Relaxed structures: Fm-3m CdF2(110) on R-3 Y6WO12(01-12)

3 cells of CdF2(110) on 1 of Y6WO12(01-12), with [1-1-2] along [01-1-1]; the film is strained by +4.5% and −2.6% in the plane and −1.0% along its normal. The learned potential PET-MAD placed the film on the substrate, for up to three pairs of terminations. DFT then relaxed up to 6 Å on each side of the interface, with the rest of the substrate held and the rest of the film rigid, and the same atoms of each slab alone.

The interface (30 Cd, 60 F, 60 O, 5 W and 30 Y atoms), relaxed in r2SCAN+rVV10:
185
Lattice="6.4185 0 0 0 9.7368 0 0 0 51.84" pbc="T T F"
O 6.116 1.258 6.5
Y 6.283 9.087 7.32
O 2.111 8.631 7.528
O 2.733 1.651 8.035
Y 0.535 2.374 8.01
O 6.152 7.045 7.983
Y 1.646 6.368 8.723
O 4.524 9.268 8.786
O 3.716 5.506 8.934
W 2.695 9.717 8.929
O 1.423 4.129 8.962
O 0.73 0.428 9.157
Y 3.487 3.418 9.383
O 5.558 2.807 9.704
Y 4.873 7.079 9.813
O 2.448 8.135 10.065
O 3.169 1.045 10.514
O 0.381 6.11 10.522
Y 5.491 0.79 10.812
Y 0.536 4.03 11.112
O 5.745 8.457 11.411
O 2.902 3.747 11.518
O 3.763 6.407 11.936
O 0.501 2.033 12.046
Y 1.268 7.479 12.012
Y 2.526 1.447 12.706
O 5.376 4.354 12.843
O 4.63 0.777 12.918
W 3.518 4.868 13.012
O 2.406 8.96 13.107
O 1.66 5.382 13.182
Y 4.51 8.29 13.319
Y 5.769 2.277 14.013
O 0.095 7.718 13.956
O 3.3 3.273 14.086
O 4.08 5.95 14.516
O 1.274 1.242 14.606
Y 0.039 5.698 14.872
Y 1.545 8.907 15.223
O 0.31 3.626 15.489
O 3.923 8.655 15.579
O 4.702 1.595 16.009
Y 2.234 2.592 16.081
O 1.489 6.888 16.139
Y 3.493 6.315 16.775
O 6.343 9.223 16.913
O 5.596 5.646 16.987
W 4.485 0 17.082
O 3.373 4.091 17.177
O 2.627 0.514 17.252
Y 5.477 3.422 17.389
O 1.062 2.849 18.025
Y 0.318 7.145 18.083
O 4.267 8.141 18.155
O 5.047 1.081 18.585
O 2.241 6.111 18.675
Y 1.006 0.83 18.941
Y 2.512 4.038 19.292
O 4.889 3.787 19.648
O 1.277 8.495 19.558
O 5.669 6.464 20.078
O 2.456 2.019 20.208
Y 3.2 7.46 20.151
Y 4.46 1.447 20.845
O 0.891 4.354 20.982
O 0.145 0.777 21.057
W 5.452 4.868 21.152
O 4.34 8.96 21.246
O 3.594 5.382 21.321
Y 0.025 8.29 21.459
O 2.037 7.708 22.102
Y 1.285 2.276 22.179
O 5.231 3.279 22.218
O 5.987 5.958 22.642
O 3.208 1.239 22.765
Y 1.945 5.68 22.989
Y 3.472 8.889 23.362
O 2.195 3.63 23.701
O 5.848 8.584 23.699
O 0.134 1.505 24.074
Y 4.195 2.609 24.232
O 3.37 6.881 24.391
Y 5.406 6.327 24.901
O 1.038 5.723 24.999
O 1.851 9.177 25.051
W 6.395 9.708 25.167
O 4.525 0.374 25.367
O 5.294 4.147 25.352
Y 1.016 3.603 25.719
O 2.998 2.66 26.071
Y 2.146 7.062 26.267
O 6.237 8.097 26.289
O 0.577 1.123 26.591
Y 2.839 0.661 26.86
F 4.289 6.226 26.941
F 1.994 5.036 27.282
Cd 4.046 3.952 27.488
O 2.765 8.418 27.898
F 6.241 3.658 28.022
F 4.614 0.987 28.237
Cd 4.902 8.112 28.231
F 2.422 2.189 28.564
Cd 0.342 1.464 28.745
F 0.258 9.023 29.046
F 4.011 4.066 29.764
F 5.515 6.784 29.864
Cd 1.954 8.05 30.087
Cd 6.154 4.728 30.196
F 1.696 5.798 30.221
Cd 3.823 1.565 30.331
F 4.022 8.989 30.3
F 1.763 0.714 30.5
F 5.918 2.44 30.483
Cd 2.878 4.877 31.996
Cd 5.043 7.971 32.04
F 0.731 8.629 32.002
F 2.932 2.519 32.103
F 0.794 3.978 32.092
F 5.029 5.523 32.087
F 2.94 7.206 32.078
F 5.032 0.694 32.178
Cd 0.722 1.565 32.212
F 1.796 0.721 33.971
Cd 3.94 1.544 33.971
F 6.084 2.372 33.97
F 3.935 3.967 33.971
Cd 6.079 4.79 33.971
F 1.805 5.618 33.97
F 6.075 7.212 33.971
Cd 1.8 8.036 33.971
F 3.944 8.864 33.97
F 5.005 0.721 35.853
Cd 0.73 1.544 35.853
F 2.874 2.372 35.852
F 0.726 3.967 35.853
Cd 2.87 4.79 35.853
F 5.014 5.618 35.852
F 2.865 7.212 35.853
Cd 5.009 8.036 35.853
F 0.735 8.864 35.852
F 1.796 0.721 37.735
Cd 3.94 1.544 37.736
F 6.084 2.372 37.734
F 3.935 3.967 37.735
Cd 6.079 4.79 37.736
F 1.805 5.618 37.734
F 6.075 7.212 37.735
Cd 1.8 8.036 37.736
F 3.944 8.864 37.734
F 5.005 0.721 39.617
Cd 0.73 1.544 39.618
F 2.874 2.372 39.616
F 0.726 3.967 39.617
Cd 2.87 4.79 39.618
F 5.014 5.618 39.616
F 2.865 7.212 39.617
Cd 5.009 8.036 39.618
F 0.735 8.864 39.616
F 1.8 0.734 41.497
Cd 3.941 1.546 41.463
F 6.083 2.361 41.498
F 3.939 3.98 41.497
Cd 6.08 4.792 41.463
F 1.804 5.607 41.498
F 6.079 7.225 41.497
Cd 1.801 8.037 41.463
F 3.943 8.852 41.498
F 5.015 0.681 43.321
F 2.875 2.414 43.324
F 0.736 3.926 43.321
F 5.015 5.659 43.324
F 2.876 7.172 43.321
F 0.736 8.905 43.324
Cd 0.736 1.546 43.45
Cd 2.876 4.792 43.45
Cd 5.015 8.038 43.45
Cd 3.949 1.549 45.09
Cd 6.088 4.794 45.09
Cd 1.809 8.04 45.09
F 1.9 0.742 45.279
F 5.999 2.352 45.279
F 4.039 3.988 45.279
F 1.72 5.598 45.279
F 6.179 7.233 45.279
F 3.86 8.844 45.279

The strained slab of Fm-3m CdF2(110) alone (30 Cd and 60 F atoms), relaxed in r2SCAN+rVV10:
90
Lattice="6.4185 0 0 0 9.7368 0 0 0 30.24" pbc="T T F"
F 2.882 7.238 6.65
F 0.568 8.86 6.649
F 5.022 0.746 6.652
F 2.708 2.369 6.65
F 0.743 3.99 6.653
F 4.846 5.614 6.651
Cd 0.655 1.558 6.827
Cd 2.794 4.803 6.827
Cd 4.935 8.049 6.827
Cd 3.863 1.559 8.478
Cd 6.002 4.804 8.478
Cd 1.724 8.05 8.476
F 1.723 0.693 8.589
F 6.004 2.424 8.587
F 3.861 3.939 8.589
F 1.724 5.67 8.586
F 6.002 7.183 8.59
F 3.865 8.916 8.588
F 4.928 0.743 10.415
F 2.792 2.376 10.415
F 0.65 3.989 10.415
F 4.932 5.621 10.415
F 2.789 7.236 10.414
F 0.653 8.866 10.414
Cd 0.651 1.559 10.45
Cd 2.791 4.806 10.45
Cd 4.931 8.05 10.451
F 1.715 0.735 12.298
Cd 3.859 1.558 12.298
F 6.003 2.386 12.296
F 3.855 3.981 12.298
Cd 5.999 4.804 12.298
F 1.724 5.632 12.296
F 5.994 7.226 12.298
Cd 1.72 8.05 12.298
F 3.864 8.877 12.296
F 4.925 0.735 14.18
Cd 0.65 1.558 14.18
F 2.794 2.386 14.178
F 0.645 3.981 14.18
Cd 2.789 4.804 14.18
F 4.933 5.632 14.178
F 2.785 7.226 14.18
Cd 4.929 8.05 14.18
F 0.654 8.877 14.178
F 1.715 0.735 16.062
Cd 3.859 1.558 16.062
F 6.003 2.386 16.061
F 3.855 3.981 16.062
Cd 5.999 4.804 16.062
F 1.724 5.632 16.061
F 5.994 7.226 16.062
Cd 1.72 8.05 16.062
F 3.864 8.877 16.061
F 4.925 0.735 17.944
Cd 0.65 1.558 17.944
F 2.794 2.386 17.943
F 0.645 3.981 17.944
Cd 2.789 4.804 17.944
F 4.933 5.632 17.943
F 2.785 7.226 17.944
Cd 4.929 8.05 17.944
F 0.654 8.877 17.943
F 1.719 0.748 19.824
Cd 3.86 1.56 19.79
F 6.002 2.375 19.825
F 3.859 3.994 19.824
Cd 6 4.806 19.79
F 1.723 5.621 19.825
F 5.998 7.239 19.824
Cd 1.721 8.051 19.79
F 3.863 8.867 19.825
F 4.935 0.695 21.648
F 0.656 3.94 21.648
F 2.795 7.186 21.648
F 2.795 2.428 21.65
F 4.934 5.673 21.65
F 0.655 8.919 21.65
Cd 0.656 1.56 21.777
Cd 2.795 4.806 21.777
Cd 4.935 8.052 21.777
Cd 3.868 1.563 23.416
Cd 6.008 4.808 23.416
Cd 1.729 8.054 23.416
F 1.819 0.756 23.606
F 5.918 2.366 23.605
F 3.959 4.002 23.606
F 1.639 5.612 23.605
F 6.098 7.247 23.606
F 3.779 8.858 23.605

The interface (30 Cd, 60 F, 60 O, 5 W and 30 Y atoms), relaxed in r2SCAN+rVV10:
185
Lattice="6.4185 0 0 0 9.7368 0 0 0 51.84" pbc="T T F"
Y 4.757 5.492 6.634
O 5.141 3.493 6.884
O 2.298 8.449 7.278
O 6.058 6.76 7.502
O 2.605 1.571 7.57
Y 0.389 2.398 7.837
O 3.641 5.606 8.373
Y 1.548 6.46 8.443
O 1.448 4.049 8.647
W 2.592 9.689 8.558
O 4.447 9.332 8.71
Y 3.52 3.224 8.944
O 0.802 0.462 9.022
O 5.582 2.84 9.568
Y 4.769 7.244 9.593
O 2.404 8.078 9.811
O 3.182 1.252 10.164
O 0.284 6.129 10.19
Y 5.463 0.798 10.528
Y 0.582 4.056 10.873
O 5.742 8.454 11.137
O 2.951 3.86 11.163
O 3.769 6.449 11.629
Y 1.265 7.478 11.713
O 0.52 2.073 11.798
Y 2.526 1.447 12.402
O 5.376 4.354 12.539
O 4.63 0.777 12.614
W 3.518 4.868 12.708
O 2.406 8.96 12.803
O 1.66 5.382 12.878
Y 4.51 8.29 13.015
Y 5.769 2.277 13.709
O 0.095 7.718 13.652
O 3.3 3.273 13.782
O 4.08 5.95 14.212
O 1.274 1.242 14.302
Y 0.039 5.698 14.568
Y 1.545 8.907 14.919
O 0.31 3.626 15.185
O 3.923 8.655 15.275
O 4.702 1.595 15.705
Y 2.234 2.592 15.777
O 1.489 6.888 15.835
Y 3.493 6.315 16.471
O 6.343 9.223 16.608
O 5.596 5.646 16.683
W 4.485 0 16.778
O 2.627 0.514 16.948
O 3.373 4.091 16.873
Y 5.477 3.422 17.085
O 1.062 2.849 17.721
Y 0.318 7.145 17.779
O 4.267 8.141 17.851
O 5.047 1.081 18.281
O 2.241 6.111 18.371
Y 1.006 0.83 18.637
Y 2.512 4.038 18.988
O 4.889 3.787 19.344
O 1.277 8.495 19.254
O 5.669 6.464 19.774
Y 3.2 7.46 19.847
O 2.456 2.019 19.904
Y 4.46 1.447 20.541
O 0.891 4.354 20.678
O 0.145 0.777 20.753
W 5.452 4.868 20.848
O 4.34 8.96 20.942
O 3.594 5.382 21.017
Y 0.025 8.29 21.154
Y 1.274 2.288 21.831
O 2.031 7.674 21.761
O 5.207 3.283 21.914
O 3.197 1.273 22.425
O 6.045 5.928 22.366
Y 1.992 5.702 22.73
Y 3.472 8.921 23.026
O 2.216 3.615 23.391
O 5.771 8.582 23.404
O 0.109 1.682 23.795
Y 4.159 2.532 23.943
O 3.383 6.9 23.987
O 1.721 9.16 24.485
Y 5.447 6.504 24.555
W 6.391 0.083 24.928
O 5.238 4.214 24.934
O 4.539 0.471 25.016
O 1.118 5.669 24.994
Y 0.946 3.359 25.175
Y 2.156 7.37 25.849
O 3 2.856 25.994
O 6.27 8.209 26.021
O 0.647 1.121 26.284
O 4.094 6.435 26.547
Y 4.337 4.349 26.896
Cd 2.757 1.186 27.332
F 6.413 3.551 27.309
F 2.791 8.745 27.586
Cd 5.09 7.992 27.896
F 1.171 6.837 27.988
F 4.815 0.57 28.269
F 2.829 3.811 28.515
Cd 0.913 4.86 28.774
F 5.165 5.402 28.78
F 1.806 0.775 29.498
Cd 1.981 8.125 29.803
F 4.043 7.509 29.88
F 6.301 8.629 29.888
Cd 6.059 1.205 30.017
F 4.09 2.215 30.321
F 6.343 3.634 30.31
Cd 3.997 4.4 30.368
F 2.109 5.693 30.418
F 0.739 1.872 31.925
Cd 5.016 7.888 31.915
F 2.752 8.726 31.881
F 4.995 0.396 31.966
Cd 2.881 1.306 31.956
F 4.97 5.482 31.991
F 0.652 7.039 32.049
F 2.764 3.696 32.121
Cd 0.75 4.74 32.079
F 1.837 0.541 33.866
Cd 6.112 1.369 33.867
F 3.968 2.193 33.867
F 6.116 3.787 33.866
Cd 3.972 4.615 33.867
F 1.828 5.438 33.867
F 3.977 7.033 33.866
Cd 1.833 7.861 33.867
F 6.107 8.684 33.867
F 5.046 0.541 35.748
Cd 2.902 1.369 35.749
F 0.758 2.193 35.749
F 2.907 3.787 35.748
Cd 0.763 4.615 35.749
F 5.037 5.438 35.749
F 0.767 7.033 35.748
Cd 5.042 7.861 35.749
F 2.898 8.684 35.749
F 1.837 0.541 37.63
Cd 6.112 1.369 37.632
F 3.968 2.193 37.631
F 6.116 3.787 37.63
Cd 3.972 4.615 37.632
F 1.828 5.438 37.631
F 3.977 7.033 37.63
Cd 1.833 7.861 37.632
F 6.107 8.684 37.631
F 5.046 0.541 39.512
Cd 2.902 1.369 39.514
F 0.758 2.193 39.513
F 2.907 3.787 39.512
Cd 0.763 4.615 39.514
F 5.037 5.438 39.513
F 0.767 7.033 39.512
Cd 5.042 7.861 39.514
F 2.898 8.684 39.513
F 1.836 0.552 41.394
Cd 6.113 1.368 41.359
F 3.972 2.18 41.393
F 6.115 3.798 41.394
Cd 3.973 4.613 41.359
F 1.832 5.425 41.393
F 3.975 7.044 41.394
Cd 1.834 7.859 41.359
F 6.111 8.671 41.393
F 5.047 0.5 43.22
F 0.769 2.233 43.217
F 2.908 3.746 43.22
F 5.048 5.479 43.217
F 0.768 6.991 43.22
F 2.908 8.724 43.217
Cd 2.908 1.367 43.346
Cd 0.769 4.613 43.346
Cd 5.048 7.859 43.346
Cd 6.121 1.365 44.986
Cd 3.981 4.611 44.986
Cd 1.842 7.856 44.986
F 1.752 0.561 45.175
F 4.072 2.172 45.175
F 6.031 3.807 45.175
F 1.932 5.417 45.175
F 3.892 7.053 45.175
F 6.211 8.663 45.175
